Relaxed crystal structures

Be5CN2 (R-3m), relaxed in r2SCAN:
{"group": "R-3m", "cell": {"a": 3.009, "c": 22.982}, "sites": [["Be", "3a", 0, 0, 0], ["C", "3b", 0, 0, 0.5], ["N", "6c", 0, 0, 0.0657], ["Be", "6c", 0, 0, 0.4151], ["Be", "6c", 0, 0, 0.1402]]}

Be5CN2 (R-3m), relaxed in r2SCAN:
{"group": "R-3m", "cell": {"a": 2.898, "c": 21.445}, "sites": [["Be", "3a", 0, 0, 0], ["C", "3b", 0, 0, 0.5], ["N", "6c", 0, 0, 0.2787], ["Be", "6c", 0, 0, 0.4092], ["Be", "6c", 0, 0, 0.1955]]}

Be4BC2N (R-3m), relaxed in r2SCAN:
{"group": "R-3m", "cell": {"a": 3.045, "c": 23.112}, "sites": [["B", "3a", 0, 0, 0], ["N", "3b", 0, 0, 0.5], ["C", "6c", 0, 0, 0.0611], ["Be", "6c", 0, 0, 0.4005], ["Be", "6c", 0, 0, 0.1346]]}

CaBe4CN2 (R-3m), relaxed in r2SCAN:
{"group": "R-3m", "cell": {"a": 3.071, "c": 24.079}, "sites": [["Ca", "3a", 0, 0, 0], ["C", "3b", 0, 0, 0.5], ["N", "6c", 0, 0, 0.2646], ["Be", "6c", 0, 0, 0.4223], ["Be", "6c", 0, 0, 0.1925]]}

Be4SiC3 (R-3m), relaxed in r2SCAN:
{"group": "R-3m", "cell": {"a": 2.979, "c": 22.033}, "sites": [["Si", "3a", 0, 0, 0], ["C", "3b", 0, 0, 0.5], ["C", "6c", 0, 0, 0.2804], ["Be", "6c", 0, 0, 0.4148], ["Be", "6c", 0, 0, 0.1951]]}

CaBe4CN2 (P4/mmm), relaxed in r2SCAN:
{"group": "P4/mmm", "cell": {"a": 3.017, "c": 7.12}, "sites": [["Ca", "1a", 0, 0, 0], ["Be", "4i", 0, 0.5, 0.3483], ["C", "1b", 0, 0, 0.5], ["N", "2h", 0.5, 0.5, 0.2206]]}

CaBe4CN2 (Amm2), relaxed in r2SCAN:
{"group": "Amm2", "cell": {"a": 3.029, "b": 3.078, "c": 14.419}, "sites": [["Ca", "2a", 0, 0, 0.2313], ["C", "2a", 0, 0, -0.0032], ["N", "2b", 0.5, 0, 0.635], ["N", "2b", 0.5, 0, 0.3603], ["Be", "2b", 0.5, 0, 0.0672], ["Be", "2b", 0.5, 0, 0.9153], ["Be", "2a", 0, 0, 0.5693], ["Be", "2a", 0, 0, 0.4211]]}
